Relaxed structures: Fm-3m Al(111) on R-3m Ba3As2O8(0001)

4 cells of Al(111) on 1 of Ba3As2O8(0001), with [1-10] along [1-210]; the film is strained by +2.2% and +2.2% in the plane and −1.6% along its normal. The learned potential PET-MAD placed the film on the substrate, for up to three pairs of terminations. DFT then relaxed up to 6 Å on each side of the interface, with the rest of the substrate held and the rest of the film rigid, and the same atoms of each slab alone.

The interface (Al24As6Ba9O24), relaxed in r2SCAN+rVV10:
63
Lattice="5.7519 0 0 -2.8759 4.9813 0 0 0 48" pbc="T T F"
Ba -2.872 4.979 7.191
O 2.861 0.076 7.618
O 4.256 2.444 7.626
O 1.511 2.469 7.628
As 2.876 1.66 8.219
O 2.876 4.978 9.647
Ba 0.002 3.325 9.705
O 2.876 1.651 9.915
As 0 0 11.34
O 0 1.603 11.896
O -1.488 4.18 11.896
O 1.488 4.18 11.896
Ba 2.876 1.66 12.464
Ba 0 3.321 14.111
O 1.388 0.801 14.679
O 4.364 0.801 14.679
O 2.876 3.378 14.679
As 0 0 15.259
O 0 3.321 16.69
Ba 2.876 1.66 16.821
O 0 0 16.953
As 0 3.321 18.384
O -1.388 2.519 18.964
O 1.388 2.519 18.964
O 0 4.924 18.964
Ba 0 0 19.532
Ba 2.876 1.66 21.179
O -1.361 4.133 21.645
O 0.022 1.732 21.657
O 1.405 4.129 21.825
As -0.013 3.313 22.272
Ba 0.157 0.075 23.899
O -0.214 3.213 23.933
O 2.491 1.457 23.989
As 3.008 1.734 25.582
O 4.458 0.953 25.886
O 3.066 3.376 25.907
Ba 0.127 3.389 26.469
O 1.861 1.065 26.718
Al 1.96 1.124 28.711
Al 4.878 1.164 29.4
Al 3.461 3.629 29.43
Al 0.634 3.669 29.629
Al 0.662 0.375 31.677
Al -0.833 2.833 31.743
Al 3.503 0.383 31.763
Al 2.088 2.821 31.753
Al 0.639 2.016 34.023
Al 3.515 2.016 34.023
Al -0.799 4.506 34.023
Al 2.077 4.506 34.023
Al 2.077 1.185 36.283
Al 4.953 1.185 36.283
Al 0.639 3.676 36.283
Al 3.515 3.676 36.283
Al 0.641 0.353 38.538
Al 3.517 0.353 38.538
Al -0.797 2.843 38.538
Al 2.079 2.843 38.538
Al 0.637 2.009 40.825
Al 3.513 2.009 40.825
Al -0.801 4.5 40.825
Al 2.075 4.5 40.825

The strained slab of Fm-3m Al(111) alone (Al24), relaxed in r2SCAN+rVV10:
24
Lattice="5.7519 0 0 -2.8759 4.9813 0 0 0 25.6" pbc="T T F"
Al 2.071 1.179 7.092
Al 4.947 1.179 7.092
Al 0.633 3.67 7.092
Al 3.509 3.67 7.092
Al 0.626 0.353 9.388
Al 3.502 0.353 9.388
Al -0.812 2.844 9.388
Al 2.064 2.844 9.388
Al 0.625 2.014 11.671
Al 3.501 2.014 11.671
Al -0.813 4.504 11.671
Al 2.063 4.504 11.671
Al 2.063 1.183 13.93
Al 4.939 1.183 13.93
Al 0.625 3.674 13.93
Al 3.501 3.674 13.93
Al 0.627 0.351 16.186
Al 3.503 0.351 16.186
Al -0.811 2.841 16.186
Al 2.065 2.841 16.186
Al 0.623 2.007 18.473
Al 3.498 2.007 18.473
Al -0.815 4.498 18.473
Al 2.061 4.498 18.473
